Relaxed point defects in Sr3Al3TaSi2O14 (P321)

Each is one defect in a periodic cell, named by the atoms that it adds and removes. Nearby atoms may have rearranged, and its site needn't be the most stable one. Unless it was free, the lattice is the bulk crystal's, which may come from another functional.

O in place of one Ta atom (Al9O43Si6Sr9Ta2, charge -4, atomic moments summing to 0.9 μB), loosely relaxed in r2SCAN:
69
Lattice="8.2345 0 -5.0062 -4.1173 7.1313 -5.0062 4.1173 7.1313 5.0062" pbc="T T T"
Al 2.367 6.879 -7.624
Al 4.793 8.945 -7.544
Al 5.063 5.215 -7.411
O 0.912 8.203 -6.77
O 6.611 9.407 -6.758
O 4.76 3.672 -6.551
O 5.439 6.404 -6.168
O 2.643 6.328 -5.948
O 4.143 8.842 -5.891
Sr -0.633 7.062 -5.22
Sr 6.65 2.773 -4.965
Sr 7.613 7.118 -4.981
Sr 2.294 10.21 -4.958
Sr 6.549 11.4 -5.05
Sr 2.358 4.013 -4.932
Ta 4.065 7.158 -4.931
O -3.035 6.991 -4.444
O 4.131 2.293 -3.973
O -0.027 9.586 -3.951
O 8.306 9.529 -3.863
O 4.031 5.503 -3.803
O 2.703 8.01 -3.759
O 5.56 7.801 -3.749
O -2.366 7.885 -3.626
O 6.765 4.933 -3.36
O 0.626 3.353 -3.27
O 8.85 3.426 -3.333
O 0.719 5.987 -3.283
O 9.152 6.061 -3.313
O 4.822 10.53 -3.325
O 2.633 12.018 -3.334
O 5.049 13.129 -3.344
O 7.331 1.178 -3.228
O -1.626 4.797 -3.239
O 7.686 12.666 -3.236
Si 8.285 4.843 -2.699
Si 4.12 11.899 -2.713
Si -0.077 4.673 -2.644
Al 5.218 5.228 -2.566
Al 1.836 7.142 -2.525
Al 5.225 9.001 -2.537
Si 4.142 2.284 -2.367
Si 8.286 9.451 -2.259
Si -0.114 9.568 -2.348
O 4.746 3.709 -1.767
O 2.603 2.221 -1.735
O 0.799 8.336 -1.707
O 6.754 9.285 -1.678
O 0.584 10.931 -1.683
O 9.138 8.195 -1.63
O 3.976 8.734 -1.356
O 2.71 6.238 -1.324
O 5.531 6.386 -1.31
O 8.23 4.808 -1.093
O 4.13 11.858 -1.098
O -0.048 4.719 -1.037
Ta 4.082 7.134 -0.146
Sr 2.365 4.129 -0.025
Sr 2.391 10.126 -0.043
Sr 7.519 7.059 0.052
O 4.184 5.514 0.932
O 2.645 7.883 0.922
O 5.44 8.08 0.867
Al 4.736 5.51 2.636
Al 2.346 7.361 2.619
Al 5.188 8.587 2.576
O 5.719 6.892 3.139
O 3.1 5.924 3.314
O 3.556 8.618 3.267

O in place of one Ta atom (Al9O43Si6Sr9Ta2, charge -6, atomic moments summing to 0.9 μB), loosely relaxed in r2SCAN:
69
Lattice="8.2345 0 -5.0062 -4.1173 7.1313 -5.0062 4.1173 7.1313 5.0062" pbc="T T T"
Al 5.303 5.903 -8.109
Al 4.829 8.851 -7.662
Al 2.251 7.043 -7.589
O 6.631 9.437 -6.762
O 0.889 8.208 -6.699
O 4.622 3.615 -6.478
O 5.48 6.328 -6.215
O 2.654 6.339 -5.991
O 4.187 8.767 -5.982
Sr -0.792 7.094 -5.15
Sr 6.552 2.918 -5.061
Sr 2.438 4.002 -5.025
Ta 4.179 7.073 -5.025
Sr 7.675 7.149 -4.996
Sr 2.366 10.141 -4.98
Sr 6.632 11.342 -4.967
O -0.066 9.525 -4.023
O 4.104 2.267 -3.908
O 4.052 5.475 -3.797
O 2.814 8.01 -3.8
O 8.201 9.485 -3.844
O 5.576 7.756 -3.749
O -2.484 7.599 -3.49
O 2.772 11.996 -3.504
O 8.866 3.374 -3.383
O 9.16 5.988 -3.376
O 7.218 1.273 -3.306
O 6.761 4.919 -3.328
O 0.87 6.022 -3.286
O 4.935 10.526 -3.267
O 5.069 13.168 -3.339
O 0.781 3.405 -3.213
O -1.437 4.866 -3.181
O 7.644 12.828 -3.159
Si 8.306 4.784 -2.722
Si 4.167 11.905 -2.74
Si 0.082 4.735 -2.609
Al 5.215 5.243 -2.528
Al 1.959 7.199 -2.528
Al 5.175 8.937 -2.516
Si -0.127 9.561 -2.417
Si 4.131 2.299 -2.309
Si 8.217 9.446 -2.227
O 0.826 8.358 -1.767
O 0.544 10.935 -1.837
Al 0.48 12.784 -1.798
O 2.615 2.268 -1.654
O 4.775 3.713 -1.729
O 9.081 8.155 -1.65
O 6.695 9.151 -1.642
O 11.123 6.052 -1.473
O 3.898 8.741 -1.35
O 2.733 6.263 -1.269
O 5.467 6.356 -1.22
O 8.255 4.739 -1.121
O 4.103 11.902 -1.127
O 0.1 4.772 -1.001
Ta 4.042 7.172 -0.024
Sr 2.263 10.283 -0.028
Sr 2.405 4.199 0.06
Sr 7.498 7.012 0.06
O 0.909 12.464 0.112
O 5.43 8.194 0.846
O 2.546 7.984 0.932
O 4.104 5.733 1.222
Al 2.317 7.443 2.64
Al 5.203 8.696 2.569
O 5.7 7.021 3.14
O 3.549 8.699 3.243

O in place of one Si atom (Al9O43Si5Sr9Ta3, charge +2), loosely relaxed in r2SCAN:
69
Lattice="8.2345 0 -5.0062 -4.1173 7.1313 -5.0062 4.1173 7.1313 5.0062" pbc="T T T"
Al 5.201 5.355 -7.468
Al 1.945 7.116 -7.469
Al 5.18 8.734 -7.344
O 0.819 8.257 -6.7
O 6.733 9.315 -6.695
O 4.713 3.877 -6.64
O 5.491 6.791 -6.476
O 2.797 6.295 -6.166
O 3.977 8.82 -6.061
Sr 2.357 4.128 -4.955
Sr -0.657 7.101 -4.97
Ta 4.101 7.191 -4.972
Sr 6.509 11.125 -4.952
Ta 8.176 14.172 -4.952
Sr 6.462 3.017 -4.937
Sr 7.638 7.169 -4.933
Sr 2.23 10.109 -4.915
O 4.379 5.476 -3.987
O -2.825 8.096 -3.988
O 4.026 2.358 -3.921
O -0.018 9.443 -3.934
O 8.296 9.596 -3.906
O 6.846 0.814 -3.801
O 2.765 7.901 -3.784
O 5.543 7.908 -3.81
O 8.203 12.658 -3.813
O 8.671 3.173 -3.304
O 0.487 3.323 -3.289
O 6.872 4.943 -3.343
O -1.506 5.002 -3.281
O 0.938 5.901 -3.274
O 4.636 10.48 -3.312
O 2.626 12.128 -3.329
O 5.057 13.051 -3.307
Si 4.104 11.887 -2.652
O 8.236 4.596 -2.589
Si -0.023 4.737 -2.623
Al 1.007 1.818 -2.511
Al 5.253 5.212 -2.496
Al 1.966 7.085 -2.455
Al 5.192 9.013 -2.492
Al 1.08 12.407 -2.507
Si 4.041 2.353 -2.322
Si -0.002 9.474 -2.336
Si 8.254 9.616 -2.308
Al 10.517 7.463 -2.209
O 2.524 2.204 -1.676
O 4.712 3.73 -1.718
O 0.916 8.272 -1.673
O 6.739 9.402 -1.706
O 0.614 10.875 -1.73
O 9.17 8.433 -1.623
O 8.095 4.54 -1.268
O 2.907 6.167 -1.292
O 5.684 6.31 -1.196
O 4.075 8.652 -1.181
O 1.342 13.54 -1.19
O 10.867 6.195 -1.055
O 4.09 11.882 -1.054
O -0.03 4.728 -1.019
Ta 4.254 6.993 -0.127
Sr 2.387 10.195 -0.022
Sr 2.298 4.092 0.124
Sr 7.694 7.233 0.059
O 2.568 7.788 1
O 4.099 5.514 1.153
O 5.436 7.873 1.152
O 1.569 6.677 1.291
O 3.718 8.495 3.508

O in place of one Si atom (Al9O43Si5Sr9Ta3, charge -2), loosely relaxed in r2SCAN:
69
Lattice="8.2345 0 -5.0062 -4.1173 7.1313 -5.0062 4.1173 7.1313 5.0062" pbc="T T T"
Al 5.176 5.461 -7.652
Al 5.183 8.826 -7.606
Al 1.878 7.154 -7.493
O 4.756 3.867 -6.809
O 0.88 8.396 -6.711
O 6.735 9.102 -6.743
O 2.723 6.346 -6.198
O 4.097 8.739 -6.199
O 5.493 6.312 -6.105
Sr 6.44 11.088 -5.168
Sr 2.272 10.142 -5.116
Sr 2.412 4.118 -5.041
Sr -0.7 7.132 -5.043
Ta 4.134 7.167 -5.023
Ta 8.114 14.163 -5.022
Sr 7.635 7.014 -4.866
Sr 6.705 3.141 -4.824
O 8.272 9.507 -4.006
O 6.782 0.758 -3.861
O 4.12 2.484 -3.934
O 0.005 9.372 -3.946
O 8.013 12.494 -3.912
O 3.954 5.61 -3.794
O 5.505 7.907 -3.803
O 2.778 8.06 -3.841
O 8.903 2.903 -3.71
O -2.808 7.328 -3.562
O -1.486 4.958 -3.378
O 0.633 3.404 -3.314
O 0.912 6.009 -3.316
O 4.857 10.552 -3.252
O 4.835 13.173 -3.251
O 6.556 5.097 -3.184
O 2.573 11.793 -3.165
Si -0.001 4.784 -2.705
Si 4.103 11.856 -2.608
Al 2.046 7.142 -2.547
Al 5.25 9.004 -2.467
Al 1.036 12.308 -2.478
Al 4.969 5.394 -2.369
Si -0.012 9.383 -2.352
Si 8.327 9.59 -2.407
Si 4.007 2.436 -2.337
O 7.656 4.352 -2.178
O 9.261 8.389 -1.783
O 2.519 2.13 -1.748
O 0.996 8.281 -1.664
O 6.838 9.325 -1.724
O 0.426 10.835 -1.706
O 4.525 3.835 -1.635
O 3.011 6.313 -1.327
O 10.928 6.239 -1.233
O 1.356 13.404 -1.164
O -0.001 1.494 -1.103
O -0.034 4.791 -1.112
O 5.61 6.502 -1.138
O 4.117 8.797 -1.141
O 4.15 11.893 -1.008
O 7.914 4.886 -0.895
Sr 7.741 7.299 -0.109
Ta 4.207 7.159 0.041
Sr 2.358 10.186 -0.028
Sr 2.188 4.23 0.12
O 5.71 7.871 1.122
O 4.152 5.554 1.156
O 1.336 6.27 1.201
O 3.234 8.243 1.453
Al 2.081 7.207 2.393
Al 5.042 8.915 2.409

O in place of one Si atom (Al9O43Si5Sr9Ta3, charge +3, atomic moments summing to 0.9 μB), loosely relaxed in r2SCAN:
69
Lattice="8.2345 0 -5.0062 -4.1173 7.1313 -5.0062 4.1173 7.1313 5.0062" pbc="T T T"
Al 5.211 5.354 -7.462
Al 1.945 7.103 -7.468
Al 5.188 8.721 -7.327
O 0.826 8.248 -6.704
O 6.731 9.317 -6.688
O 4.699 3.884 -6.64
O 5.49 6.801 -6.481
O 2.791 6.279 -6.164
O 3.958 8.803 -6.071
Sr 2.345 4.111 -4.961
Sr -0.62 7.096 -4.969
Ta 4.08 7.174 -4.968
Sr 7.594 7.158 -4.985
Sr 6.454 3.034 -4.931
Sr 2.233 10.091 -4.909
Sr 6.509 11.124 -4.944
Ta 8.225 14.16 -4.936
O 4.4 5.467 -3.995
O -2.817 8.096 -3.975
O 4.038 2.35 -3.934
O -0.027 9.448 -3.935
O 8.314 9.568 -3.904
O 6.863 0.813 -3.794
O 2.762 7.889 -3.776
O 5.534 7.919 -3.826
O 8.212 12.651 -3.809
O 8.666 3.2 -3.277
O 0.474 3.315 -3.301
O -1.502 5.005 -3.281
O 6.92 4.969 -3.348
O 0.946 5.885 -3.273
O 4.609 10.48 -3.319
O 2.616 12.148 -3.349
O 5.064 13.043 -3.319
Si 4.092 11.894 -2.666
O 8.279 4.589 -2.58
Si -0.022 4.729 -2.622
Al 1.014 1.821 -2.527
Al 5.29 5.181 -2.523
Al 1.948 7.084 -2.451
Al 5.174 9.018 -2.503
Al 1.069 12.415 -2.528
Si 4.051 2.34 -2.334
Si -0.006 9.481 -2.336
Si 8.241 9.625 -2.305
Al 10.543 7.541 -2.109
O 2.532 2.193 -1.692
O 4.721 3.722 -1.732
O 0.906 8.277 -1.669
O 6.724 9.401 -1.721
O 0.604 10.89 -1.741
O 9.162 8.46 -1.595
O 8.124 4.532 -1.27
O 2.864 6.175 -1.255
O 5.696 6.297 -1.224
O 4.061 8.644 -1.183
O 1.341 13.539 -1.199
O 4.077 11.896 -1.066
O -0.029 4.718 -1.017
O 10.841 6.219 -1.016
Ta 4.277 6.971 -0.181
Sr 2.391 10.245 -0.052
Sr 2.31 4.031 0.097
Sr 7.707 7.226 0.064
O 2.524 7.779 1.057
O 5.41 7.86 1.141
O 4.048 5.551 1.164
O 1.593 6.725 1.354
O 3.73 8.5 3.513

O in place of one Si atom (Al9O43Si5Sr9Ta3, charge +1, atomic moments summing to 0.9 μB), loosely relaxed in r2SCAN:
69
Lattice="8.2345 0 -5.0062 -4.1173 7.1313 -5.0062 4.1173 7.1313 5.0062" pbc="T T T"
Al 1.945 7.162 -7.482
Al 5.194 5.3 -7.424
Al 5.169 8.863 -7.384
O 0.838 8.316 -6.707
O 6.73 9.282 -6.67
O 4.668 3.838 -6.598
O 5.488 6.6 -6.296
O 2.735 6.278 -6.193
O 3.912 8.747 -6.181
Sr 2.317 4.106 -5.011
Sr -0.625 7.127 -4.981
Ta 4.048 7.163 -4.984
Sr 2.235 10.149 -5.017
Sr 6.535 3.074 -4.903
Sr 7.606 7.038 -4.879
Sr 6.564 11.116 -4.946
Ta 8.217 14.161 -4.924
O 4.006 2.354 -3.945
O -2.784 8.029 -3.916
O -0.038 9.477 -3.929
O 8.323 9.576 -3.879
O 6.868 0.827 -3.823
O 3.955 5.58 -3.831
O 5.474 7.924 -3.845
O 2.697 8.006 -3.827
O 8.214 12.648 -3.779
O 6.601 5.096 -3.618
O 0.501 3.31 -3.335
O 0.908 5.912 -3.292
O 4.731 10.526 -3.275
O 2.619 12.068 -3.323
O 5.001 13.121 -3.296
O 8.799 3.312 -3.23
O -1.516 4.944 -3.243
Si -0.005 4.714 -2.641
Al 5.201 5.251 -2.622
Si 4.109 11.908 -2.648
O 8.495 4.582 -2.488
Al 1.969 7.102 -2.505
Al 5.194 9.005 -2.501
Al 1.08 12.39 -2.501
Si 4.032 2.383 -2.349
Si -0.012 9.462 -2.33
Si 8.27 9.567 -2.284
O 4.667 3.776 -1.761
O 2.525 2.199 -1.684
O 0.907 8.266 -1.683
O 6.757 9.298 -1.702
O 0.581 10.873 -1.708
O 9.212 8.416 -1.593
O 2.835 6.235 -1.244
O 5.635 6.293 -1.234
O 4.087 8.673 -1.18
O 1.373 13.512 -1.174
O 8.359 4.444 -1.147
O 0.056 4.661 -1.045
O 10.93 6.185 -1.045
O 4.067 11.9 -1.049
Ta 4.245 6.992 -0.146
Sr 7.68 7.21 0.006
Sr 2.372 10.171 -0.028
Sr 2.334 4.123 0.086
O 2.603 7.815 1.033
O 4.119 5.518 1.149
O 5.454 7.86 1.139
O 1.603 6.7 1.318
Al 5.138 8.946 2.471
Al 2.327 7.46 2.822
O 3.771 8.484 3.523

O in place of one Si atom (Al9O43Si5Sr9Ta3, charge -1, atomic moments summing to 0.9 μB), loosely relaxed in r2SCAN:
69
Lattice="8.2345 0 -5.0062 -4.1173 7.1313 -5.0062 4.1173 7.1313 5.0062" pbc="T T T"
Al 5.191 5.446 -7.638
Al 5.174 8.854 -7.562
Al 1.896 7.145 -7.501
O 4.779 3.856 -6.807
O 0.869 8.361 -6.708
O 6.747 9.147 -6.744
O 2.748 6.341 -6.204
O 4.094 8.761 -6.164
O 5.523 6.357 -6.145
Sr 6.493 11.102 -5.131
Sr 2.394 4.12 -5.033
Sr -0.692 7.106 -5.034
Ta 4.151 7.147 -5.022
Sr 2.234 10.08 -5.038
Sr 6.602 3.136 -4.888
Sr 7.643 7.055 -4.893
O 8.269 9.522 -4.013
O 6.791 0.791 -3.853
O 4.106 2.462 -3.925
O 4.049 5.548 -3.858
O 0.021 9.354 -3.939
O 8.048 12.537 -3.897
O 5.52 7.875 -3.787
O 2.796 8.014 -3.83
O 8.82 3.011 -3.602
O -2.799 7.442 -3.613
O -1.475 5 -3.386
O 0.596 3.387 -3.315
O 0.95 5.975 -3.307
O 4.806 10.524 -3.297
O 2.584 11.882 -3.253
O 4.9 13.141 -3.296
O 6.568 5.049 -3.077
Si -0.001 4.781 -2.696
Si 4.105 11.86 -2.652
Al 2.062 7.12 -2.531
Al 5.239 9.002 -2.483
Al 1.051 12.326 -2.493
Si 8.317 9.59 -2.412
Si 4.011 2.418 -2.325
Al 4.816 5.432 -2.274
Si 0.014 9.381 -2.344
O 7.377 4.246 -2.163
O 9.238 8.379 -1.789
O 2.519 2.152 -1.722
O 1.002 8.252 -1.654
O 6.821 9.353 -1.734
O 0.499 10.827 -1.721
O 4.544 3.805 -1.617
O 3.131 6.235 -1.418
O 8.059 4.941 -1.185
O 10.915 6.256 -1.212
O 4.111 8.763 -1.15
O 1.342 13.444 -1.187
O -0.017 1.551 -1.077
O -0.045 4.785 -1.104
O 5.651 6.461 -1.076
O 4.127 11.883 -1.052
Sr 7.752 7.306 -0.088
Ta 12.234 7.056 -0.016
Sr 2.383 10.185 -0.006
Sr 2.184 4.241 0.116
Ta 4.249 7.179 0.077
O 4.115 5.561 1.17
O 1.291 6.227 1.216
O 5.707 7.887 1.152
O 3.195 8.212 1.443
Al 2.053 7.18 2.396
Al 5.054 8.936 2.454

O in place of one Si atom (Al9O43Si5Sr9Ta3, charge -3, atomic moments summing to 0.9 μB), loosely relaxed in r2SCAN:
69
Lattice="8.2345 0 -5.0062 -4.1173 7.1313 -5.0062 4.1173 7.1313 5.0062" pbc="T T T"
Al 5.156 5.439 -7.657
Al 5.164 8.826 -7.613
Al 1.856 7.211 -7.465
O 4.698 3.88 -6.785
O 6.716 9.055 -6.742
O 2.655 6.377 -6.164
O 4.011 8.767 -6.248
O 5.363 6.361 -6.145
Sr 6.504 11.028 -5.151
Sr 2.422 4.141 -5.074
Sr -0.686 7.155 -5.069
Sr 2.191 10.255 -5.142
Ta 4.082 7.264 -5.027
Ta 8.124 14.154 -5.033
Sr 6.715 3.13 -4.858
Sr 7.589 6.89 -4.87
O 4.097 2.484 -3.979
O -0.102 9.426 -3.978
O 8.347 9.478 -3.984
O 6.764 0.719 -3.878
O 5.478 8.039 -3.881
O 2.699 8.196 -3.908
O 8.013 12.489 -3.915
O 8.867 2.934 -3.673
O 6.314 5.133 -3.727
O 3.634 5.873 -3.579
O -2.801 7.341 -3.59
O 0.626 3.367 -3.368
O -1.518 4.898 -3.364
O 0.88 5.992 -3.358
O 5.051 10.666 -3.088
O 2.596 11.665 -3.051
O 4.71 13.28 -3.11
Si -0.003 4.751 -2.75
Al 5.073 5.358 -2.61
Al 2.133 7.069 -2.648
Al 5.329 9.036 -2.461
Si 4.12 11.878 -2.51
Al 1.045 12.255 -2.452
Si 3.994 2.474 -2.38
Si -0.035 9.347 -2.382
Si 8.388 9.566 -2.388
O 2.518 2.141 -1.781
O 1.002 8.247 -1.779
O 5.018 1.363 -1.706
O 4.486 3.905 -1.743
O 7.816 4.443 -1.742
O 9.39 8.433 -1.746
O 6.921 9.208 -1.708
O 0.389 10.795 -1.7
O 0.003 4.749 -1.159
O 10.967 6.207 -1.25
O 5.614 6.396 -1.25
O 4.212 8.771 -1.155
O 1.372 13.364 -1.153
O 0.04 1.458 -1.134
O 2.834 6.441 -1.13
O 4.136 11.894 -0.91
O 8.209 4.767 -0.439
Sr 7.796 7.272 -0.143
Sr 2.385 10.099 -0.077
Ta 4.273 7.092 -0.026
Sr 2.161 4.253 0.159
O 4.23 5.501 1.13
O 5.767 7.83 1.095
O 1.252 6.223 1.323
O 3.282 8.17 1.416
Al 2.117 7.194 2.387
Al 5.059 8.88 2.356

Sr in place of one O atom (Al9O41Si6Sr10Ta3, charge +2), loosely relaxed in r2SCAN:
69
Lattice="8.2345 0 -5.0062 -4.1173 7.1313 -5.0062 4.1173 7.1313 5.0062" pbc="T T T"
Al 2.174 6.822 -7.768
Al 5.146 5.401 -7.566
Al 5.403 8.731 -7.274
O 4.621 3.891 -6.783
O 6.92 9.245 -6.564
O 2.813 6.472 -6.178
O 5.6 6.492 -6.248
Sr 6.395 3.149 -5.29
Sr -0.56 7.096 -5.057
Sr 2.37 4.163 -5.031
Ta 4.211 7.157 -4.991
Sr 7.741 7.175 -4.997
Sr 6.404 11.195 -4.981
Sr 2.104 10.412 -4.388
O 3.993 2.459 -4.031
O 8.29 9.607 -4.013
O 6.802 0.971 -3.911
O 5.595 7.948 -3.87
O 2.836 8.022 -3.856
O -0.056 9.358 -3.923
O 4.145 5.55 -3.838
O -2.696 7.85 -3.809
O 7.883 12.917 -3.618
O 5.151 12.871 -3.458
O 0.512 3.363 -3.359
O -1.534 4.993 -3.331
O 0.946 5.945 -3.335
O 4.447 10.43 -3.264
O 6.765 4.721 -3.243
O 9.104 5.988 -3.199
O 2.668 12.382 -3.189
O 8.976 3.305 -3.087
Si -0.019 4.779 -2.694
Si 8.301 4.735 -2.577
Si 4.128 11.907 -2.629
Al 5.187 5.196 -2.469
Al 2.074 7.077 -2.549
Al 10.217 7.178 -2.467
Al 5.144 8.98 -2.515
Al 1.042 12.516 -2.465
Si 3.983 2.273 -2.447
Si 8.209 9.596 -2.418
Si 0.101 9.426 -2.327
Sr 6.83 2.438 -2.109
O 4.9 0.963 -2.014
O 0.823 10.833 -1.888
O 6.704 9.418 -1.8
O 2.531 2.147 -1.728
O 4.705 3.613 -1.712
O 1.059 8.257 -1.704
O 9.156 8.418 -1.742
O -0.111 1.618 -1.233
O 2.838 6.158 -1.25
O 5.577 6.303 -1.177
O 11.032 6.281 -1.19
O 4.085 8.627 -1.171
O -0.01 4.757 -1.09
O 8.122 4.642 -0.984
O 4.225 11.93 -1.043
O 1.373 13.454 -1.035
Ta 0.017 0.106 -0.027
Sr 2.318 3.991 0.019
Ta 4.115 7.035 -0.025
Sr 7.625 7.146 0.027
Sr 2.444 10.13 -0.005
O 4.099 5.406 1.141
O 2.767 7.892 1.15
O 5.486 7.768 1.229
Al 5.118 8.986 2.424

Sr in place of one O atom (Al9O41Si6Sr10Ta3, charge +4), loosely relaxed in r2SCAN:
69
Lattice="8.2345 0 -5.0062 -4.1173 7.1313 -5.0062 4.1173 7.1313 5.0062" pbc="T T T"
Ta 4.138 7.204 -9.945
Al 1.964 7.12 -7.567
Al 5.063 5.369 -7.521
Al 5.45 8.67 -7.215
O 4.463 3.886 -6.757
O 0.914 8.317 -6.749
O 5.495 6.794 -6.534
O 6.956 9.064 -6.461
O 2.855 6.286 -6.295
O 3.98 8.855 -6.204
Sr 6.202 2.914 -5.459
Sr 2.303 4.072 -5.048
Sr -0.577 7.105 -4.993
Ta 4.097 7.147 -5.032
Sr 7.714 7.186 -4.973
Sr 6.527 11.018 -4.802
Sr 2.239 10.145 -4.592
O 4.087 2.406 -3.959
O 4.344 5.482 -3.997
O 5.505 7.986 -3.971
O 8.282 9.55 -3.991
O 6.801 0.971 -3.893
O 2.721 7.82 -3.884
O -2.822 8.154 -3.945
O 8.09 12.78 -3.874
O -0.015 9.381 -3.844
O 9.216 6.146 -3.34
O 4.555 10.488 -3.281
O 5.068 13.058 -3.348
O 0.522 3.366 -3.217
O -1.611 4.879 -3.192
O 2.602 12.203 -3.247
O 0.75 5.986 -3.096
O 9.554 3.571 -2.738
Sr 7.058 3.309 -2.584
Al 5.128 8.964 -2.562
Si 4.103 11.937 -2.64
Si -0.114 4.717 -2.526
Al 1.967 7.099 -2.47
Al 1.021 12.444 -2.498
Si 4.018 2.324 -2.365
Si 8.153 9.555 -2.413
Al 4.458 5.416 -2.245
Si 0.09 9.451 -2.244
Si 9.353 5.093 -2.121
O 9.154 8.426 -1.758
O 6.673 9.305 -1.781
O 2.527 2.118 -1.695
O 4.668 3.732 -1.724
O 0.599 10.915 -1.725
O 1.144 8.362 -1.609
O 2.977 6.04 -1.463
O 10.621 5.945 -1.353
O 5.544 6.373 -1.275
O 3.983 8.635 -1.297
O 1.286 13.574 -1.171
O 8.131 4.9 -1.096
O 4.15 11.958 -1.038
O -0.162 4.592 -0.907
Sr 7.631 7.122 -0.057
Sr 2.409 10.22 -0.051
Ta 4.206 7.181 -0.006
Sr 2.372 4 0.09
O 2.766 8.012 0.966
O 5.553 7.919 1.112
O 4.044 5.576 1.156
Al 2.163 7.385 2.478
Al 5.095 8.937 2.468
O 3.661 8.373 3.458

Sr in place of one O atom (Al9O41Si6Sr10Ta3, charge -2), loosely relaxed in r2SCAN:
69
Lattice="8.2345 0 -5.0062 -4.1173 7.1313 -5.0062 4.1173 7.1313 5.0062" pbc="T T T"
Al 5.134 5.317 -7.576
Al 2.213 7.013 -7.437
Al 5.443 8.248 -7.156
O 4.615 3.857 -6.728
O 5.646 6.537 -6.438
O 2.577 6.107 -5.961
Sr 6.465 3.104 -5.236
Ta 3.885 7.456 -5.233
Sr -0.556 7.058 -5.072
Sr 6.278 11.099 -5.113
Sr 7.592 7.174 -5.042
Sr 2.348 4.07 -4.919
Sr 2.231 10.26 -4.496
O 6.737 0.878 -4.006
O 4.12 2.532 -4.036
O 0.018 9.297 -3.996
O 8.294 9.575 -3.98
O -2.69 7.855 -3.903
O 5.528 7.853 -3.902
O 8.017 12.736 -3.769
O 2.845 8.145 -3.632
O 0.471 3.322 -3.358
O 8.848 3.647 -3.376
O -1.56 4.894 -3.361
O 6.653 5.056 -3.371
O 3.633 5.695 -3.368
O 0.89 5.906 -3.32
O 9.039 6.271 -3.275
O 4.589 10.472 -3.254
O 5.25 12.96 -3.295
O 2.756 12.335 -3.238
Si -0.054 4.738 -2.703
Si 8.208 4.988 -2.74
Al 2.271 6.838 -2.584
Al 5.1 8.892 -2.59
Si 4.215 11.919 -2.596
Al 5.098 5.345 -2.504
Al 1.146 12.404 -2.477
Si 4.058 2.382 -2.441
Al 10.245 7.257 -2.45
Si 0.181 9.28 -2.396
Si 8.191 9.575 -2.383
Sr 7.062 2.555 -2.219
O 4.829 1.02 -1.988
O 0.887 10.714 -1.938
O 2.551 2.321 -1.81
O 6.692 9.323 -1.799
O 4.805 3.688 -1.726
O 1.067 8.096 -1.73
O 9.196 8.466 -1.676
O -1.287 9.155 -1.7
O -0.072 1.581 -1.225
O 10.976 6.239 -1.227
O -0.056 4.716 -1.107
O 8.143 4.87 -1.13
O 5.566 6.328 -1.118
O 4.132 8.639 -1.13
O 1.372 13.433 -1.113
O 2.732 6.211 -0.95
O 4.115 11.85 -1.008
Ta 4.161 7.057 0.036
Ta 12.302 7.148 -0.001
Sr 2.429 10.079 -0.03
Sr 2.384 3.97 0.078
Sr 7.737 7.148 0.103
O 4.13 5.435 1.219
O 5.612 7.81 1.232
O 2.927 8.025 1.292
Al 5.123 8.968 2.437

Sr in place of one O atom (Al9O41Si6Sr10Ta3, charge +3, atomic moments summing to 0.4 μB), loosely relaxed in r2SCAN:
69
Lattice="8.2345 0 -5.0062 -4.1173 7.1313 -5.0062 4.1173 7.1313 5.0062" pbc="T T T"
Al 2.17 6.809 -7.81
Al 5.14 5.469 -7.589
Al 5.559 8.635 -7.371
O 4.64 3.962 -6.764
O 6.945 9.231 -6.509
O 5.533 6.809 -6.425
O 2.852 6.597 -6.201
Sr 6.379 3.118 -5.249
Sr -0.561 7.08 -5.089
Sr 2.33 4.142 -5.03
Sr 7.793 7.204 -4.952
Sr 6.421 11.198 -4.97
Ta 4.204 7.086 -4.884
Sr 1.988 10.538 -4.378
O 3.965 2.466 -4.052
O 8.322 9.672 -4.014
O 6.837 1.008 -3.873
O 4.253 5.487 -3.877
O -2.664 7.859 -3.915
O 5.595 7.984 -3.894
O -0.081 9.331 -3.882
O 2.846 7.993 -3.848
O 7.863 12.947 -3.625
O 5.161 12.84 -3.48
O 0.483 3.383 -3.344
O -1.542 5.051 -3.331
O 0.948 5.953 -3.332
O 4.376 10.42 -3.284
O 6.787 4.602 -3.21
O 2.67 12.441 -3.174
O 9.082 5.914 -3.145
O 9.008 3.197 -2.993
Si -0.039 4.807 -2.681
Si 4.119 11.904 -2.644
Si 3.984 2.252 -2.471
Si 8.305 4.64 -2.526
Al 2.053 7.077 -2.518
Al 10.174 7.167 -2.473
Al 5.138 9.017 -2.523
Al 5.241 5.125 -2.434
Si 8.223 9.663 -2.42
Si 0.12 9.431 -2.293
O 4.875 0.923 -2.068
Sr 6.881 2.311 -1.935
O 0.84 10.845 -1.892
O 9.132 8.441 -1.764
O 6.697 9.5 -1.843
O 2.531 2.158 -1.743
O 4.739 3.556 -1.706
O 1.086 8.272 -1.666
O -0.142 1.627 -1.263
O 2.868 6.116 -1.292
O 5.597 6.272 -1.178
O 10.997 6.294 -1.186
O 4.102 8.606 -1.181
O -0.054 4.802 -1.075
O 4.246 11.923 -1.058
O 1.353 13.46 -1.038
O 8.093 4.541 -0.938
Ta -0.011 0.119 -0.065
Sr 2.29 3.976 0.027
Ta 4.109 7.021 -0.037
Sr 7.619 7.148 0.034
Sr 2.461 10.138 0.004
O 4.129 5.369 1.112
O 2.703 7.818 1.1
O 5.448 7.777 1.225
Al 5.114 9.003 2.421
Al 5.154 5.406 2.542
